Relaxed structures from a DFT study of the reaction Si (adatom) + In (top layer) → Si (top layer) + In (adatom) (incorporation of an adatom) on clean InN(10-10)

They can include metastable forms and reference structures, such as a clean host or a free molecule. Learned potentials proposed many of the starting structures, and made any amorphous part.

A slab (H16In48N48Si), relaxed in r2SCAN+rVV10 with the first 48 atoms held:
113
Lattice="14.1508 0 0 0 11.4112 0 0 0 22.5" pbc="T T F"
H 0 5.147 6
H 3.538 5.147 6
H 7.075 5.147 6
H 10.613 5.147 6
H 0 10.852 6
H 3.538 10.852 6
H 7.075 10.852 6
H 10.613 10.852 6
H 0 2.487 6.701
H 3.538 2.487 6.701
H 7.075 2.487 6.701
H 10.613 2.487 6.701
H 0 8.193 6.701
H 3.538 8.193 6.701
H 7.075 8.193 6.701
H 10.613 8.193 6.701
In 0 0 7.658
In 3.538 0 7.658
In 7.075 0 7.658
In 10.613 0 7.658
N 0 2.165 7.658
N 3.538 2.165 7.658
N 7.075 2.165 7.658
N 10.613 2.165 7.658
In 0 5.706 7.658
In 3.538 5.706 7.658
In 7.075 5.706 7.658
In 10.613 5.706 7.658
N 0 7.87 7.658
N 3.538 7.87 7.658
N 7.075 7.87 7.658
N 10.613 7.87 7.658
In 1.769 2.853 8.68
In 5.307 2.853 8.68
In 8.844 2.853 8.68
In 12.382 2.853 8.68
N 1.769 5.018 8.68
N 5.307 5.018 8.68
N 8.844 5.018 8.68
N 12.382 5.018 8.68
In 1.769 8.558 8.68
In 5.307 8.558 8.68
In 8.844 8.558 8.68
In 12.382 8.558 8.68
N 1.769 10.723 8.68
N 5.307 10.723 8.68
N 8.844 10.723 8.68
N 12.382 10.723 8.68
N 1.743 2.133 10.697
N 5.332 2.133 10.697
N 8.843 2.139 10.713
N 12.383 2.139 10.713
In 1.723 5.684 10.69
In 5.352 5.684 10.69
N 1.766 7.85 10.711
N 5.31 7.85 10.711
N 8.838 7.827 10.714
N 12.389 7.827 10.714
In 1.74 11.368 10.724
In 5.335 11.368 10.723
In 8.85 11.362 10.738
In 12.376 11.362 10.738
In 8.842 5.65 10.764
In 12.384 5.65 10.764
In 3.538 2.794 11.646
N 3.538 4.952 11.603
In 7.082 2.849 11.717
In 10.613 2.834 11.727
In 14.144 2.849 11.716
In 7.079 8.542 11.732
In 10.613 8.541 11.72
In 14.147 8.543 11.732
In 3.538 8.618 11.658
N 3.538 10.75 11.729
N 10.613 4.994 11.811
N 7.081 10.7 11.783
N 10.613 10.699 11.776
N 14.145 10.7 11.783
N 0.043 5.011 11.861
N 7.033 5.012 11.861
In 3.538 5.8 13.491
N 3.538 2.12 13.729
N 10.613 2.111 13.818
N 7.078 2.157 13.818
N 14.148 2.157 13.817
N 0.047 7.801 13.843
N 7.029 7.801 13.843
N 10.613 7.811 13.812
N 3.538 7.896 13.757
In 3.538 11.371 13.826
In 10.613 5.663 13.928
In 7.097 11.384 13.881
In 10.613 11.355 13.894
In 14.129 11.384 13.881
In 0.037 5.666 13.966
In 7.038 5.666 13.967
In 1.788 2.846 14.621
In 5.287 2.845 14.623
In 8.864 2.981 14.639
In 12.362 2.982 14.639
In 8.838 8.677 14.606
In 12.388 8.677 14.606
In 1.774 8.771 14.606
In 5.302 8.771 14.607
N 8.84 10.71 14.831
N 12.386 10.71 14.831
N 1.776 10.805 14.828
N 5.3 10.805 14.829
N 8.808 5.019 14.887
N 12.418 5.019 14.887
N 2.12 4.972 14.987
N 4.956 4.973 14.988
Si 3.538 4.884 16.077

A slab (H16In48N48Si), relaxed in r2SCAN+rVV10 with the first 48 atoms held:
113
Lattice="14.1508 0 0 0 11.4112 0 0 0 22.5" pbc="T T F"
H 0 5.147 6
H 3.538 5.147 6
H 7.075 5.147 6
H 10.613 5.147 6
H 0 10.852 6
H 3.538 10.852 6
H 7.075 10.852 6
H 10.613 10.852 6
H 0 2.487 6.701
H 3.538 2.487 6.701
H 7.075 2.487 6.701
H 10.613 2.487 6.701
H 0 8.193 6.701
H 3.538 8.193 6.701
H 7.075 8.193 6.701
H 10.613 8.193 6.701
In 0 0 7.658
In 3.538 0 7.658
In 7.075 0 7.658
In 10.613 0 7.658
N 0 2.165 7.658
N 3.538 2.165 7.658
N 7.075 2.165 7.658
N 10.613 2.165 7.658
In 0 5.706 7.658
In 3.538 5.706 7.658
In 7.075 5.706 7.658
In 10.613 5.706 7.658
N 0 7.87 7.658
N 3.538 7.87 7.658
N 7.075 7.87 7.658
N 10.613 7.87 7.658
In 1.769 2.853 8.68
In 5.307 2.853 8.68
In 8.844 2.853 8.68
In 12.382 2.853 8.68
N 1.769 5.018 8.68
N 5.307 5.018 8.68
N 8.844 5.018 8.68
N 12.382 5.018 8.68
In 1.769 8.558 8.68
In 5.307 8.558 8.68
In 8.844 8.558 8.68
In 12.382 8.558 8.68
N 1.769 10.723 8.68
N 5.307 10.723 8.68
N 8.844 10.723 8.68
N 12.382 10.723 8.68
N 5.307 2.134 10.693
N 12.382 2.134 10.71
N 1.791 2.152 10.713
N 8.823 2.152 10.713
In 1.769 5.643 10.738
In 8.844 5.643 10.738
In 5.307 5.663 10.72
In 12.382 5.651 10.745
N 1.766 7.822 10.699
N 5.307 7.835 10.699
N 8.847 7.822 10.699
N 12.382 7.833 10.704
In 1.76 11.383 10.726
In 5.307 11.373 10.725
In 8.853 11.383 10.726
In 12.382 11.363 10.738
In 0.01 2.841 11.705
In 10.604 2.841 11.705
In 0.002 8.548 11.696
In 10.611 8.549 11.696
In 3.533 8.556 11.677
In 7.08 8.556 11.677
N 3.532 10.701 11.729
N 7.081 10.701 11.729
In 3.579 2.829 11.759
In 7.034 2.83 11.759
N 0.005 4.997 11.78
N 3.56 4.998 11.779
N 7.053 4.998 11.779
N 10.609 4.997 11.78
N 0.003 10.705 11.768
N 10.61 10.705 11.768
N 0.01 2.127 13.797
N 3.588 2.117 13.803
N 7.025 2.117 13.803
N 10.603 2.127 13.797
In 3.497 5.7 13.824
In 7.116 5.7 13.824
N 0.001 7.806 13.78
N 10.612 7.806 13.78
N 3.539 7.854 13.766
N 7.074 7.854 13.766
In 3.49 11.371 13.815
In 7.123 11.371 13.815
In 0.008 5.649 13.901
In 10.605 5.649 13.901
In 10.618 11.38 13.885
In 14.146 11.38 13.885
In 1.758 8.71 14.543
In 8.855 8.71 14.543
In 12.382 8.697 14.54
In 5.307 8.75 14.546
In 1.817 2.972 14.552
In 8.796 2.972 14.552
In 12.382 2.995 14.555
N 1.798 5.006 14.839
N 8.815 5.006 14.839
N 12.382 5.018 14.839
N 1.763 10.727 14.828
N 8.85 10.727 14.828
N 12.382 10.717 14.821
N 5.307 10.804 14.772
N 5.307 5.392 14.964
In 5.307 2.257 15.214
Si 5.306 4.804 16.493

A slab (H16In48N48Si), relaxed in r2SCAN+rVV10 with the first 48 atoms held:
113
Lattice="14.1508 0 0 0 11.4112 0 0 0 22.5" pbc="T T F"
H 0 5.147 6
H 3.538 5.147 6
H 7.075 5.147 6
H 10.613 5.147 6
H 0 10.852 6
H 3.538 10.852 6
H 7.075 10.852 6
H 10.613 10.852 6
H 0 2.487 6.701
H 3.538 2.487 6.701
H 7.075 2.487 6.701
H 10.613 2.487 6.701
H 0 8.193 6.701
H 3.538 8.193 6.701
H 7.075 8.193 6.701
H 10.613 8.193 6.701
In 0 0 7.658
In 3.538 0 7.658
In 7.075 0 7.658
In 10.613 0 7.658
N 0 2.165 7.658
N 3.538 2.165 7.658
N 7.075 2.165 7.658
N 10.613 2.165 7.658
In 0 5.706 7.658
In 3.538 5.706 7.658
In 7.075 5.706 7.658
In 10.613 5.706 7.658
N 0 7.87 7.658
N 3.538 7.87 7.658
N 7.075 7.87 7.658
N 10.613 7.87 7.658
In 1.769 2.853 8.68
In 5.307 2.853 8.68
In 8.844 2.853 8.68
In 12.382 2.853 8.68
N 1.769 5.018 8.68
N 5.307 5.018 8.68
N 8.844 5.018 8.68
N 12.382 5.018 8.68
In 1.769 8.558 8.68
In 5.307 8.558 8.68
In 8.844 8.558 8.68
In 12.382 8.558 8.68
N 1.769 10.723 8.68
N 5.307 10.723 8.68
N 8.844 10.723 8.68
N 12.382 10.723 8.68
N 1.787 2.136 10.705
N 5.307 2.136 10.698
N 8.826 2.136 10.705
N 12.382 2.13 10.707
In 12.382 5.65 10.738
In 1.766 5.65 10.737
In 5.306 5.652 10.732
In 8.848 5.65 10.737
N 1.764 7.836 10.704
N 5.306 7.834 10.698
N 8.849 7.836 10.704
N 12.382 7.836 10.705
In 1.767 11.374 10.73
In 5.306 11.381 10.716
In 8.846 11.374 10.729
In 12.382 11.365 10.744
In 0.01 2.835 11.701
In 10.603 2.835 11.701
In 3.565 2.873 11.731
In 7.049 2.874 11.731
In 3.538 8.514 11.695
In 7.075 8.513 11.695
In 10.615 8.556 11.697
In 14.149 8.556 11.697
N -0.001 4.991 11.764
N 3.537 5.026 11.766
N 7.076 5.027 11.766
N 10.615 4.991 11.764
N 0.009 10.711 11.783
N 3.559 10.673 11.76
N 7.054 10.673 11.76
N 10.604 10.711 11.783
In 3.436 0.032 13.768
In 7.178 0.032 13.767
N 0.001 2.114 13.794
N 3.55 2.143 13.768
N 7.064 2.143 13.768
N 10.612 2.114 13.794
N 0.001 7.82 13.779
N 3.551 7.813 13.801
N 7.062 7.813 13.801
N 10.612 7.82 13.779
In 3.585 5.6 13.904
In 7.028 5.6 13.905
In 0.005 5.66 13.876
In 10.608 5.66 13.876
In -0.001 11.374 13.907
In 10.614 11.374 13.907
In 1.785 3.008 14.546
In 8.829 3.008 14.545
In 12.382 3.007 14.55
In 5.307 8.632 14.581
In 1.766 8.681 14.555
In 8.847 8.681 14.555
In 12.382 8.691 14.553
N 5.307 4.881 14.822
N 1.772 5.032 14.82
N 8.841 5.032 14.82
N 12.382 5.029 14.818
N 1.795 10.708 14.844
N 8.818 10.708 14.843
N 12.382 10.712 14.842
N 5.305 10.757 14.917
In 5.306 2.787 15.025
Si 5.314 0.238 16.387

A slab (H16In48N48Si), relaxed in r2SCAN+rVV10 with the first 48 atoms held:
113
Lattice="14.1508 0 0 0 11.4112 0 0 0 22.5" pbc="T T F"
H 0 5.147 6
H 3.538 5.147 6
H 7.075 5.147 6
H 10.613 5.147 6
H 0 10.852 6
H 3.538 10.852 6
H 7.075 10.852 6
H 10.613 10.852 6
H 0 2.487 6.701
H 3.538 2.487 6.701
H 7.075 2.487 6.701
H 10.613 2.487 6.701
H 0 8.193 6.701
H 3.538 8.193 6.701
H 7.075 8.193 6.701
H 10.613 8.193 6.701
In 0 0 7.658
In 3.538 0 7.658
In 7.075 0 7.658
In 10.613 0 7.658
N 0 2.165 7.658
N 3.538 2.165 7.658
N 7.075 2.165 7.658
N 10.613 2.165 7.658
In 0 5.706 7.658
In 3.538 5.706 7.658
In 7.075 5.706 7.658
In 10.613 5.706 7.658
N 0 7.87 7.658
N 3.538 7.87 7.658
N 7.075 7.87 7.658
N 10.613 7.87 7.658
In 1.769 2.853 8.68
In 5.307 2.853 8.68
In 8.844 2.853 8.68
In 12.382 2.853 8.68
N 1.769 5.018 8.68
N 5.307 5.018 8.68
N 8.844 5.018 8.68
N 12.382 5.018 8.68
In 1.769 8.558 8.68
In 5.307 8.558 8.68
In 8.844 8.558 8.68
In 12.382 8.558 8.68
N 1.769 10.723 8.68
N 5.307 10.723 8.68
N 8.844 10.723 8.68
N 12.382 10.723 8.68
N 1.772 2.122 10.717
N 5.318 2.121 10.685
N 8.837 2.124 10.713
N 12.368 2.14 10.715
In 12.381 5.643 10.743
In 1.75 5.668 10.727
In 5.307 5.671 10.719
In 8.862 5.662 10.727
N 1.774 7.849 10.712
N 5.301 7.85 10.707
N 8.841 7.843 10.706
N 12.388 7.828 10.703
In 1.768 11.35 10.748
In 5.309 11.36 10.731
In 8.847 11.36 10.728
In 12.38 11.373 10.737
In 3.552 2.857 11.638
In 14.144 2.844 11.713
In 7.085 2.865 11.685
N 3.53 5.001 11.726
N 7.08 5.007 11.723
In 7.072 8.529 11.707
In 10.622 8.526 11.703
In 14.147 8.545 11.71
In 3.539 8.555 11.713
In 10.586 2.849 11.758
N 0.005 4.998 11.778
N 10.611 5.004 11.774
N 3.551 10.719 11.801
N 7.083 10.698 11.786
N 10.603 10.684 11.768
N 14.144 10.701 11.777
In 7.005 0.022 13.836
N 0.06 2.113 13.804
N 10.544 2.134 13.822
N 3.779 2.189 13.828
N 6.769 2.197 13.795
In 7.104 5.549 13.839
In 3.534 5.618 13.829
N 7.041 7.736 13.793
N 0.016 7.816 13.803
N 3.563 7.774 13.801
N 10.613 7.794 13.794
In 10.629 11.4 13.83
In 0.005 5.646 13.901
In 10.589 5.603 13.904
In 3.593 11.395 13.914
In 14.149 11.368 13.891
Si 5.288 2.965 14.155
N 5.292 4.585 14.46
In 8.821 8.611 14.529
In 1.846 2.973 14.568
In 12.371 2.958 14.551
In 1.792 8.704 14.552
In 5.315 8.696 14.551
In 12.382 8.688 14.562
N 1.8 4.996 14.82
N 8.823 4.959 14.827
N 12.386 4.986 14.816
N 1.8 10.74 14.795
N 8.806 10.689 14.816
N 12.36 10.72 14.829
N 5.337 10.702 14.884
In 8.779 2.886 15.025
In 8.739 0.286 16.821

A slab (H16In48N48Si), relaxed in r2SCAN+rVV10 with the first 48 atoms held:
113
Lattice="14.1508 0 0 0 11.4112 0 0 0 22.5" pbc="T T F"
H 0 5.147 6
H 3.538 5.147 6
H 7.075 5.147 6
H 10.613 5.147 6
H 0 10.852 6
H 3.538 10.852 6
H 7.075 10.852 6
H 10.613 10.852 6
H 0 2.487 6.701
H 3.538 2.487 6.701
H 7.075 2.487 6.701
H 10.613 2.487 6.701
H 0 8.193 6.701
H 3.538 8.193 6.701
H 7.075 8.193 6.701
H 10.613 8.193 6.701
In 0 0 7.658
In 3.538 0 7.658
In 7.075 0 7.658
In 10.613 0 7.658
N 0 2.165 7.658
N 3.538 2.165 7.658
N 7.075 2.165 7.658
N 10.613 2.165 7.658
In 0 5.706 7.658
In 3.538 5.706 7.658
In 7.075 5.706 7.658
In 10.613 5.706 7.658
N 0 7.87 7.658
N 3.538 7.87 7.658
N 7.075 7.87 7.658
N 10.613 7.87 7.658
In 1.769 2.853 8.68
In 5.307 2.853 8.68
In 8.844 2.853 8.68
In 12.382 2.853 8.68
N 1.769 5.018 8.68
N 5.307 5.018 8.68
N 8.844 5.018 8.68
N 12.382 5.018 8.68
In 1.769 8.558 8.68
In 5.307 8.558 8.68
In 8.844 8.558 8.68
In 12.382 8.558 8.68
N 1.769 10.723 8.68
N 5.307 10.723 8.68
N 8.844 10.723 8.68
N 12.382 10.723 8.68
N 1.773 2.12 10.716
N 5.319 2.121 10.688
N 8.838 2.125 10.714
N 12.368 2.139 10.717
In 12.384 5.645 10.743
In 1.751 5.669 10.728
In 5.305 5.673 10.719
In 8.862 5.665 10.725
N 1.774 7.849 10.712
N 8.841 7.845 10.707
N 12.388 7.829 10.704
N 5.301 7.851 10.708
In 1.769 11.348 10.748
In 5.306 11.359 10.729
In 8.847 11.361 10.726
In 12.382 11.371 10.735
In 3.551 2.858 11.64
In 14.147 2.844 11.713
In 7.084 2.869 11.68
N 3.53 5.001 11.728
N 7.08 5.01 11.723
In 7.072 8.53 11.708
In 10.621 8.525 11.704
In 14.148 8.543 11.715
In 3.538 8.554 11.718
In 10.588 2.854 11.751
N 0.005 4.998 11.78
N 10.611 5.007 11.773
N 3.551 10.719 11.803
N 7.083 10.699 11.782
N 10.603 10.683 11.764
N 14.144 10.7 11.778
In 6.998 0.016 13.826
N 0.058 2.11 13.803
N 10.54 2.132 13.817
N 3.789 2.189 13.827
N 6.78 2.2 13.802
In 3.533 5.616 13.832
In 7.1 5.564 13.835
N 7.044 7.746 13.797
N 0.015 7.814 13.809
N 3.563 7.772 13.806
N 10.609 7.8 13.8
In 10.634 11.396 13.822
In 0.007 5.645 13.903
In 10.592 5.61 13.901
In 0 11.366 13.892
In 3.592 11.393 13.916
Si 5.294 2.968 14.162
N 5.297 4.588 14.464
In 8.821 8.618 14.544
In 1.848 2.964 14.574
In 12.373 2.955 14.554
In 1.792 8.702 14.564
In 5.311 8.694 14.563
In 12.383 8.687 14.572
N 1.8 4.988 14.822
N 8.82 4.966 14.821
N 12.384 4.984 14.815
N 1.8 10.741 14.8
N 8.805 10.703 14.816
N 12.359 10.722 14.832
N 5.338 10.704 14.887
In 8.771 2.898 14.965
In 8.748 0.345 16.776

A slab (H16In48N48Si), relaxed in r2SCAN+rVV10 with the first 48 atoms held:
113
Lattice="14.1508 0 0 0 11.4112 0 0 0 22.5" pbc="T T F"
H 0 5.147 6
H 3.538 5.147 6
H 7.075 5.147 6
H 10.613 5.147 6
H 0 10.852 6
H 3.538 10.852 6
H 7.075 10.852 6
H 10.613 10.852 6
H 0 2.487 6.701
H 3.538 2.487 6.701
H 7.075 2.487 6.701
H 10.613 2.487 6.701
H 0 8.193 6.701
H 3.538 8.193 6.701
H 7.075 8.193 6.701
H 10.613 8.193 6.701
In 0 0 7.658
In 3.538 0 7.658
In 7.075 0 7.658
In 10.613 0 7.658
N 0 2.165 7.658
N 3.538 2.165 7.658
N 7.075 2.165 7.658
N 10.613 2.165 7.658
In 0 5.706 7.658
In 3.538 5.706 7.658
In 7.075 5.706 7.658
In 10.613 5.706 7.658
N 0 7.87 7.658
N 3.538 7.87 7.658
N 7.075 7.87 7.658
N 10.613 7.87 7.658
In 1.769 2.853 8.68
In 5.307 2.853 8.68
In 8.844 2.853 8.68
In 12.382 2.853 8.68
N 1.769 5.018 8.68
N 5.307 5.018 8.68
N 8.844 5.018 8.68
N 12.382 5.018 8.68
In 1.769 8.558 8.68
In 5.307 8.558 8.68
In 8.844 8.558 8.68
In 12.382 8.558 8.68
N 1.769 10.723 8.68
N 5.307 10.723 8.68
N 8.844 10.723 8.68
N 12.382 10.723 8.68
N 1.775 2.116 10.718
N 5.305 2.124 10.691
N 8.841 2.129 10.719
N 12.378 2.128 10.717
In 12.384 5.65 10.746
In 1.747 5.67 10.729
In 5.291 5.679 10.714
In 8.878 5.668 10.723
N 8.857 7.844 10.705
N 12.383 7.834 10.71
N 1.773 7.852 10.714
N 5.29 7.851 10.705
In 5.276 11.364 10.707
In 8.878 11.363 10.716
In 1.772 11.344 10.76
In 12.378 11.357 10.757
In 7.068 2.895 11.624
In 0.002 2.84 11.727
In 10.614 2.84 11.736
In 3.539 2.861 11.656
N 3.528 5.003 11.74
N 7.08 5.028 11.718
In 7.076 8.509 11.681
In 10.625 8.545 11.722
In 14.147 8.537 11.729
In 3.531 8.553 11.726
N 7.072 10.678 11.685
N 0.004 4.997 11.786
N 10.613 4.996 11.79
N 0 10.695 11.792
N 10.594 10.706 11.829
N 3.567 10.723 11.851
In 7.032 0.012 13.656
N 0.052 2.109 13.818
N 10.537 2.105 13.833
N 3.824 2.183 13.844
N 6.804 2.199 13.805
In 3.527 5.619 13.84
In 7.08 5.621 13.819
N 0.018 7.81 13.823
N 3.563 7.784 13.822
N 7.05 7.781 13.783
N 10.597 7.827 13.82
In 0.011 5.639 13.911
In 10.608 5.65 13.908
In 0.003 11.365 13.904
In 3.618 11.4 13.965
In 10.573 11.366 13.951
Si 5.31 2.984 14.17
N 5.312 4.601 14.47
In 1.848 2.945 14.615
In 12.378 2.95 14.596
In 8.758 2.982 14.617
In 1.783 8.7 14.603
In 5.31 8.673 14.569
In 8.819 8.668 14.568
In 12.391 8.681 14.609
N 1.804 4.976 14.83
N 8.804 5.012 14.829
N 12.379 4.985 14.824
N 1.819 10.749 14.825
N 12.365 10.719 14.847
N 5.447 10.717 14.947
N 8.674 10.751 14.894
In 7.055 11.073 16.702

A slab (H16In48N48Si), relaxed in r2SCAN+rVV10 with the first 48 atoms held:
113
Lattice="14.1508 0 0 0 11.4112 0 0 0 22.5" pbc="T T F"
H 0 5.147 6
H 3.538 5.147 6
H 7.075 5.147 6
H 10.613 5.147 6
H 0 10.852 6
H 3.538 10.852 6
H 7.075 10.852 6
H 10.613 10.852 6
H 0 2.487 6.701
H 3.538 2.487 6.701
H 7.075 2.487 6.701
H 10.613 2.487 6.701
H 0 8.193 6.701
H 3.538 8.193 6.701
H 7.075 8.193 6.701
H 10.613 8.193 6.701
In 0 0 7.658
In 3.538 0 7.658
In 7.075 0 7.658
In 10.613 0 7.658
N 0 2.165 7.658
N 3.538 2.165 7.658
N 7.075 2.165 7.658
N 10.613 2.165 7.658
In 0 5.706 7.658
In 3.538 5.706 7.658
In 7.075 5.706 7.658
In 10.613 5.706 7.658
N 0 7.87 7.658
N 3.538 7.87 7.658
N 7.075 7.87 7.658
N 10.613 7.87 7.658
In 1.769 2.853 8.68
In 5.307 2.853 8.68
In 8.844 2.853 8.68
In 12.382 2.853 8.68
N 1.769 5.018 8.68
N 5.307 5.018 8.68
N 8.844 5.018 8.68
N 12.382 5.018 8.68
In 1.769 8.558 8.68
In 5.307 8.558 8.68
In 8.844 8.558 8.68
In 12.382 8.558 8.68
N 1.769 10.723 8.68
N 5.307 10.723 8.68
N 8.844 10.723 8.68
N 12.382 10.723 8.68
N 1.772 2.127 10.72
N 5.309 2.119 10.684
N 8.835 2.117 10.707
N 12.384 2.135 10.709
In 1.749 5.668 10.734
In 5.308 5.678 10.722
In 8.853 5.681 10.71
In 12.392 5.655 10.734
N 1.773 7.845 10.712
N 12.378 7.833 10.711
N 5.313 7.851 10.715
N 8.839 7.852 10.712
In 8.841 11.345 10.741
In 1.768 11.351 10.742
In 5.308 11.35 10.732
In 12.384 11.363 10.736
In 3.551 2.861 11.643
In 7.073 2.846 11.657
In 10.601 2.82 11.717
In 14.149 2.848 11.72
N 3.535 5.004 11.74
N 7.096 4.994 11.739
N 10.6 4.98 11.741
In 14.147 8.542 11.717
In 3.54 8.552 11.717
In 7.08 8.551 11.734
In 10.612 8.553 11.72
N 14.147 5.005 11.8
N -0.001 10.698 11.77
N 3.545 10.717 11.791
N 7.069 10.715 11.798
N 10.614 10.705 11.771
N 0.049 2.123 13.812
N 10.563 2.143 13.803
N 3.806 2.203 13.83
N 6.787 2.215 13.811
In 3.521 5.622 13.843
In 7.075 5.594 13.811
In 10.638 5.627 13.791
N 7.076 7.75 13.826
N 0.016 7.814 13.814
N 3.557 7.772 13.807
N 10.58 7.797 13.81
In 7.018 0 13.896
In 0.002 5.65 13.929
In 3.591 11.396 13.896
In 10.618 11.39 13.872
In 14.149 11.371 13.878
Si 5.297 2.991 14.174
N 5.307 4.609 14.503
In 1.852 2.951 14.587
In 12.38 2.966 14.582
In 1.79 8.72 14.56
In 5.315 8.688 14.56
In 8.827 8.74 14.618
In 12.373 8.688 14.565
In 8.753 2.78 14.792
N 1.794 4.977 14.836
N 12.377 10.718 14.813
N 1.799 10.761 14.79
N 8.815 10.79 14.8
N 8.836 4.93 14.87
N 12.348 5.008 14.858
N 5.309 10.694 14.869
In 9.155 6.017 16.712

A slab (H16In48N48Si), relaxed in r2SCAN+rVV10 with the first 48 atoms held:
113
Lattice="14.1508 0 0 0 11.4112 0 0 0 22.5" pbc="T T F"
H 0 5.147 6
H 3.538 5.147 6
H 7.075 5.147 6
H 10.613 5.147 6
H 0 10.852 6
H 3.538 10.852 6
H 7.075 10.852 6
H 10.613 10.852 6
H 0 2.487 6.701
H 3.538 2.487 6.701
H 7.075 2.487 6.701
H 10.613 2.487 6.701
H 0 8.193 6.701
H 3.538 8.193 6.701
H 7.075 8.193 6.701
H 10.613 8.193 6.701
In 0 0 7.658
In 3.538 0 7.658
In 7.075 0 7.658
In 10.613 0 7.658
N 0 2.165 7.658
N 3.538 2.165 7.658
N 7.075 2.165 7.658
N 10.613 2.165 7.658
In 0 5.706 7.658
In 3.538 5.706 7.658
In 7.075 5.706 7.658
In 10.613 5.706 7.658
N 0 7.87 7.658
N 3.538 7.87 7.658
N 7.075 7.87 7.658
N 10.613 7.87 7.658
In 1.769 2.853 8.68
In 5.307 2.853 8.68
In 8.844 2.853 8.68
In 12.382 2.853 8.68
N 1.769 5.018 8.68
N 5.307 5.018 8.68
N 8.844 5.018 8.68
N 12.382 5.018 8.68
In 1.769 8.558 8.68
In 5.307 8.558 8.68
In 8.844 8.558 8.68
In 12.382 8.558 8.68
N 1.769 10.723 8.68
N 5.307 10.723 8.68
N 8.844 10.723 8.68
N 12.382 10.723 8.68
N 1.772 2.127 10.719
N 5.313 2.121 10.684
N 8.833 2.115 10.705
N 12.38 2.138 10.71
In 1.75 5.667 10.735
In 5.31 5.674 10.724
In 8.852 5.679 10.711
In 12.392 5.653 10.734
N 1.773 7.845 10.71
N 5.312 7.849 10.713
N 12.38 7.831 10.708
N 8.839 7.851 10.711
In 8.84 11.345 10.742
In 1.768 11.351 10.743
In 5.31 11.353 10.733
In 12.383 11.366 10.736
In 3.553 2.859 11.642
In 7.08 2.843 11.67
In 10.593 2.818 11.726
In 14.147 2.847 11.719
N 3.535 5.003 11.737
N 7.095 4.993 11.737
N 10.601 4.979 11.734
In 14.147 8.542 11.716
In 3.54 8.551 11.716
In 7.077 8.551 11.729
In 10.614 8.554 11.713
N 14.148 5.004 11.798
N -0.001 10.698 11.768
N 3.545 10.716 11.789
N 7.068 10.714 11.8
N 10.614 10.705 11.77
N 0.048 2.122 13.811
N 10.549 2.148 13.805
N 3.8 2.2 13.83
N 6.786 2.214 13.808
In 3.524 5.618 13.843
In 7.084 5.575 13.816
In 10.632 5.616 13.787
N 7.069 7.735 13.819
N 0.015 7.812 13.812
N 3.556 7.77 13.804
N 10.588 7.788 13.801
In 7.021 0.009 13.902
In 0 5.648 13.93
In 3.592 11.395 13.896
In 10.614 11.399 13.874
In 14.148 11.371 13.877
Si 5.299 2.983 14.171
N 5.304 4.602 14.497
In 1.85 2.951 14.582
In 12.369 2.958 14.574
In 1.79 8.717 14.557
In 5.317 8.686 14.554
In 8.826 8.724 14.575
In 12.371 8.687 14.56
N 1.794 4.976 14.832
N 12.376 10.716 14.809
N 1.798 10.757 14.787
N 8.816 10.762 14.784
In 8.757 2.756 14.919
N 8.845 4.936 14.862
N 12.348 5.001 14.853
N 5.31 10.689 14.865
In 9.205 5.915 16.753

A slab (H16In48N48Si), relaxed in r2SCAN+rVV10 with the first 48 atoms held:
113
Lattice="14.1508 0 0 0 11.4112 0 0 0 22.5" pbc="T T F"
H 0 5.147 6
H 3.538 5.147 6
H 7.075 5.147 6
H 10.613 5.147 6
H 0 10.852 6
H 3.538 10.852 6
H 7.075 10.852 6
H 10.613 10.852 6
H 0 2.487 6.701
H 3.538 2.487 6.701
H 7.075 2.487 6.701
H 10.613 2.487 6.701
H 0 8.193 6.701
H 3.538 8.193 6.701
H 7.075 8.193 6.701
H 10.613 8.193 6.701
In 0 0 7.658
In 3.538 0 7.658
In 7.075 0 7.658
In 10.613 0 7.658
N 0 2.165 7.658
N 3.538 2.165 7.658
N 7.075 2.165 7.658
N 10.613 2.165 7.658
In 0 5.706 7.658
In 3.538 5.706 7.658
In 7.075 5.706 7.658
In 10.613 5.706 7.658
N 0 7.87 7.658
N 3.538 7.87 7.658
N 7.075 7.87 7.658
N 10.613 7.87 7.658
In 1.769 2.853 8.68
In 5.307 2.853 8.68
In 8.844 2.853 8.68
In 12.382 2.853 8.68
N 1.769 5.018 8.68
N 5.307 5.018 8.68
N 8.844 5.018 8.68
N 12.382 5.018 8.68
In 1.769 8.558 8.68
In 5.307 8.558 8.68
In 8.844 8.558 8.68
In 12.382 8.558 8.68
N 1.769 10.723 8.68
N 5.307 10.723 8.68
N 8.844 10.723 8.68
N 12.382 10.723 8.68
N 1.769 2.12 10.716
N 5.306 2.11 10.68
N 8.844 2.12 10.716
N 12.382 2.135 10.716
In 1.752 5.68 10.723
In 5.306 5.693 10.705
In 8.861 5.68 10.722
N 12.382 7.831 10.71
N 1.789 7.853 10.713
N 5.307 7.857 10.706
N 8.825 7.853 10.713
In 1.766 11.343 10.742
In 5.306 11.343 10.729
In 8.848 11.343 10.742
In 12.382 11.357 10.738
In 12.382 5.654 10.751
In 3.549 2.833 11.64
In 7.063 2.832 11.64
In 0.003 2.853 11.714
In 10.61 2.853 11.714
N 3.545 4.976 11.715
N 7.068 4.975 11.713
In 0.005 8.532 11.718
In 10.608 8.532 11.718
In 3.561 8.569 11.747
In 7.052 8.57 11.746
N 0.011 5.008 11.794
N 10.602 5.008 11.794
N 3.543 10.733 11.788
N 7.07 10.734 11.787
N 10.616 10.69 11.765
N 14.148 10.69 11.765
N 0.054 2.113 13.799
N 10.558 2.114 13.799
N 3.829 2.196 13.838
N 6.785 2.196 13.838
In 3.485 5.648 13.761
In 7.129 5.648 13.757
N 0.021 7.811 13.82
N 3.564 7.781 13.794
N 7.05 7.781 13.792
N 10.593 7.811 13.82
In 0.017 5.646 13.927
In 10.596 5.647 13.927
In 3.622 11.339 13.909
In 6.991 11.339 13.909
In 0.006 11.361 13.87
In 10.607 11.362 13.87
Si 5.307 2.974 14.205
In 1.856 2.933 14.578
In 8.756 2.935 14.576
In 12.382 2.953 14.57
N 5.307 4.611 14.596
In 1.806 8.715 14.561
In 8.807 8.715 14.56
In 12.382 8.692 14.567
N 1.825 4.962 14.842
N 8.786 4.964 14.843
N 12.382 4.981 14.828
N 5.307 10.584 14.848
N 12.382 10.725 14.809
N 1.802 10.76 14.788
N 8.812 10.76 14.788
In 5.307 8.514 14.918
In 5.325 5.675 16.673
